Relaxed point defects in Al2SbAs (I-42d)

Each is one defect in a periodic cell, named by the atoms that it adds and removes. Nearby atoms may have rearranged, and its site needn't be the most stable one. Unless it was free, the lattice is the bulk crystal's, which may come from another functional.

Ti in place of one Al atom (Al23As12Sb12Ti, charge +1), loosely relaxed in r2SCAN+rVV10:
48
Lattice="2.9571 -8.8713 -5.8919 2.9571 8.8713 -5.8919 8.8713 -2.9571 5.8919" pbc="T T T"
Sb 5.911 0.008 -11.749
Sb 5.921 -2.963 -8.851
Sb 5.88 2.966 -8.851
As 8.896 -0.05 -8.798
Al 4.405 -4.572 -7.397
Al 4.408 1.294 -7.355
Al 7.367 -1.349 -7.333
As 5.913 -5.896 -5.932
Sb 8.869 -2.974 -5.89
As 5.91 0.007 -5.892
As 11.834 -0.007 -5.874
Sb 8.874 2.956 -5.888
As 5.913 5.901 -5.895
Ti 4.652 -7.385 -4.388
Al 13.12 -4.46 -4.399
Al 7.232 -4.431 -4.398
Al 4.587 -1.472 -4.425
Al 10.492 -1.478 -4.413
Al 7.237 1.479 -4.419
Al 4.594 4.424 -4.427
As 11.815 -2.961 -2.956
As 5.906 -2.947 -2.954
Sb 2.95 0.004 -2.96
As 5.921 2.963 -2.958
Sb 8.872 -5.92 -2.947
Sb 8.869 0.005 -2.949
Al 10.346 -10.163 -1.478
Al 7.415 -7.542 -1.451
Al 4.457 -4.27 -1.472
Al 10.334 -4.267 -1.477
Al 1.504 -1.635 -1.472
Al 7.395 -1.636 -1.481
Al 4.453 1.629 -1.508
Al 10.345 1.638 -1.478
Al 7.39 4.277 -1.476
Sb 11.824 -5.899 -0.016
As 8.863 -2.954 -0.008
Sb 5.918 0.006 -0.018
Sb 11.824 0.004 -0.013
As 8.868 2.955 -0.011
Al 4.302 -1.492 1.442
Al 10.169 -7.345 1.45
Al 7.553 -4.425 1.467
Al 10.188 -1.479 1.458
Al 7.547 1.481 1.466
As 8.867 -0.004 2.93
As 8.863 -5.892 2.96
Sb 5.924 -2.957 2.957

Ti in place of one Al atom (Al23As12Sb12Ti, charge -1, atomic moments summing to 1.5 μB), loosely relaxed in r2SCAN+rVV10:
48
Lattice="2.9571 -8.8713 -5.8919 2.9571 8.8713 -5.8919 8.8713 -2.9571 5.8919" pbc="T T T"
Sb 5.906 -2.923 -8.866
Sb 5.899 2.981 -8.814
As 8.93 -0.063 -8.745
Al 4.447 -4.564 -7.4
Al 4.434 1.336 -7.364
Al 7.405 -1.346 -7.338
As 5.964 -5.85 -5.984
Sb 8.887 -2.967 -5.864
As 5.91 -0.007 -5.894
As 11.864 -0.008 -5.861
Al 13.123 -4.431 -4.455
Al 7.257 1.481 -4.451
Ti 4.672 -7.4 -4.418
Al 7.227 -4.439 -4.427
Al 4.58 -1.473 -4.419
Al 10.521 -1.477 -4.407
Al 4.583 4.452 -4.429
As 5.904 -2.957 -2.951
As 5.944 2.969 -2.999
As 11.813 2.955 -2.955
Sb 8.856 -5.925 -2.939
As 11.828 -2.966 -2.94
Sb 2.948 0.001 -2.94
Sb 8.867 -0.001 -2.947
Al 10.344 -10.201 -1.473
Al 4.409 -4.267 -1.469
Al 10.34 -4.279 -1.475
Al 1.443 -1.634 -1.468
Al 7.373 -1.633 -1.472
Al 10.341 1.639 -1.471
Al 4.456 1.68 -1.52
Al 7.388 4.285 -1.484
Al 7.426 -7.591 -1.438
Sb 5.933 -5.907 -0.024
Sb 11.823 -5.915 -0.009
As 8.862 -2.952 -0.005
As 2.943 -2.94 0
Sb 5.878 0.002 -0.014
Sb 11.812 -0.002 0.006
As 8.84 2.94 -0.009
Sb 11.789 5.895 -0.016
Al 10.203 -7.39 1.505
Al 7.548 -4.438 1.471
Al 4.265 -1.488 1.497
Al 10.178 -1.475 1.484
Al 7.521 1.469 1.466
Sb 5.921 -2.962 2.932
As 8.852 0.008 2.942

Ti in place of one Al atom (Al23As12Sb12Ti, charge -3), loosely relaxed in r2SCAN+rVV10:
48
Lattice="2.9571 -8.8713 -5.8919 2.9571 8.8713 -5.8919 8.8713 -2.9571 5.8919" pbc="T T T"
Sb 5.921 -2.878 -8.846
Al 4.481 -4.586 -7.426
Al 4.475 1.379 -7.377
Al 7.514 -1.356 -7.298
As 6.033 -5.877 -6.13
Sb 2.989 -2.992 -5.912
As 5.947 0.009 -5.915
Sb 2.988 -8.787 -5.818
As 11.889 0 -5.822
As 5.863 6.006 -5.826
Sb 8.742 -3.086 -5.721
Al 4.634 -1.507 -4.46
Al 10.493 -1.541 -4.498
Al 7.298 1.51 -4.478
Ti 4.805 -7.226 -4.423
Al 13.153 -4.391 -4.45
Al 4.571 4.479 -4.398
Al 6.285 -5.252 -3.681
Sb 8.892 -5.863 -3.003
Sb 2.997 -0.025 -3.006
Sb 8.895 -0.006 -2.978
As 6.007 3.014 -3.035
As 5.997 -8.836 -2.859
Sb 3.009 -5.843 -2.929
As 5.882 -2.933 -2.896
As 11.851 -2.929 -2.943
Al 4.532 1.652 -1.609
Al 7.526 -7.539 -1.462
Al 10.397 -4.297 -1.495
Al 7.409 -1.647 -1.468
Al 10.348 1.656 -1.491
Al 10.386 -10.159 -1.44
Al 4.357 -4.166 -1.397
Al 1.465 -1.548 -1.443
Al 7.353 4.389 -1.423
Sb 5.962 -5.862 -0.054
As 8.916 -2.961 -0.015
Sb 5.934 0.013 -0.038
Sb 11.825 0.028 0.004
As 8.872 2.983 -0.033
Al 10.232 -7.37 1.536
Al 7.544 -4.393 1.478
Al 10.21 -1.468 1.472
Al 4.285 -1.408 1.513
Al 7.551 1.513 1.453
As 8.868 0.015 2.91
As 8.886 -5.866 2.952
Sb 5.931 -2.902 2.958

Ti in place of one Al atom (Al23As12Sb12Ti, charge -2, atomic moments summing to 1.7 μB), loosely relaxed in r2SCAN+rVV10:
48
Lattice="2.9571 -8.8713 -5.8919 2.9571 8.8713 -5.8919 8.8713 -2.9571 5.8919" pbc="T T T"
Sb 5.911 0.017 -11.755
Sb 5.907 -2.906 -8.863
Sb 5.909 2.984 -8.782
As 8.93 -0.039 -8.722
Al 4.455 -4.557 -7.394
Al 7.407 -1.328 -7.331
Al 4.444 1.338 -7.349
As 5.994 -5.829 -6.008
Sb 2.965 -2.955 -5.885
Sb 8.893 -2.972 -5.863
As 5.916 0.001 -5.886
As 11.888 -0.011 -5.837
Ti 4.714 -7.342 -4.402
Al 7.227 -4.442 -4.407
Al 13.132 -4.402 -4.448
Al 4.593 -1.46 -4.4
Al 10.531 -1.486 -4.4
Al 7.27 1.484 -4.44
Al 4.577 4.46 -4.419
As 5.95 2.975 -3.001
Sb 8.859 -5.919 -2.924
As 5.909 -2.955 -2.937
As 11.831 -2.959 -2.924
Sb 2.946 0.01 -2.939
Sb 8.88 -0.002 -2.947
As 11.817 2.969 -2.939
Al 10.376 -10.206 -1.451
Al 10.352 -4.279 -1.453
Al 7.379 -1.624 -1.458
Al 4.468 1.683 -1.522
Al 10.338 1.651 -1.461
Al 7.395 4.286 -1.477
Al 7.445 -7.598 -1.411
Al 4.409 -4.254 -1.439
Al 1.439 -1.607 -1.443
Sb 5.944 -5.905 -0.017
As 8.862 -2.954 0.003
As 2.946 -2.917 0.021
Sb 5.892 0.019 -0.007
Sb 11.802 0.005 0.009
As 8.85 2.959 -0.004
Al 10.219 -7.381 1.537
Al 7.544 -4.431 1.49
Al 4.268 -1.454 1.52
Al 10.169 -1.47 1.494
Al 7.539 1.49 1.48
Sb 5.926 -2.943 2.947
As 8.859 0.016 2.948

Ti in place of one Al atom (Al23As12Sb12Ti, atomic moments summing to 0.8 μB), loosely relaxed in r2SCAN+rVV10:
48
Lattice="2.9571 -8.8713 -5.8919 2.9571 8.8713 -5.8919 8.8713 -2.9571 5.8919" pbc="T T T"
Sb 5.918 0.009 -11.761
Sb 5.906 -2.936 -8.874
As 8.915 -0.091 -8.761
Al 4.413 -4.548 -7.417
Al 4.436 1.324 -7.386
Al 7.375 -1.362 -7.329
As 5.945 -5.829 -5.982
Sb 8.885 -2.969 -5.878
As 5.907 0.007 -5.901
Ti 4.74 -7.385 -4.408
Al 7.233 -4.418 -4.412
Al 13.126 -4.425 -4.444
Al 4.581 -1.464 -4.426
Al 10.51 -1.469 -4.418
Al 7.245 1.487 -4.442
Al 4.589 4.444 -4.435
Sb 2.952 -5.896 -2.975
Sb 8.861 -5.92 -2.95
As 11.82 -2.957 -2.955
As 5.905 -2.94 -2.955
Sb 2.944 0.007 -2.953
Sb 8.868 0.008 -2.957
As 5.928 2.97 -2.979
Al 10.36 -10.183 -1.47
Al 7.41 -7.559 -1.454
Al 4.419 -4.266 -1.49
Al 10.333 -4.264 -1.483
Al 1.463 -1.626 -1.468
Al 7.383 -1.623 -1.482
Al 10.348 1.642 -1.483
Al 4.446 1.657 -1.517
Al 7.392 4.279 -1.483
As 8.888 -8.873 0.008
Sb 5.919 -5.901 -0.023
Sb 11.817 -5.895 -0.016
As 2.952 -2.951 -0.008
As 8.86 -2.946 -0.013
Sb 5.896 0.014 -0.017
Sb 11.829 0.002 -0.018
As 8.861 2.951 -0.014
Al 10.186 -7.372 1.47
Al 7.553 -4.433 1.461
Al 4.293 -1.499 1.466
Al 10.189 -1.471 1.459
Al 7.537 1.481 1.461
As 8.863 -5.903 2.939
Sb 5.935 -2.962 2.95
As 8.86 0.004 2.927
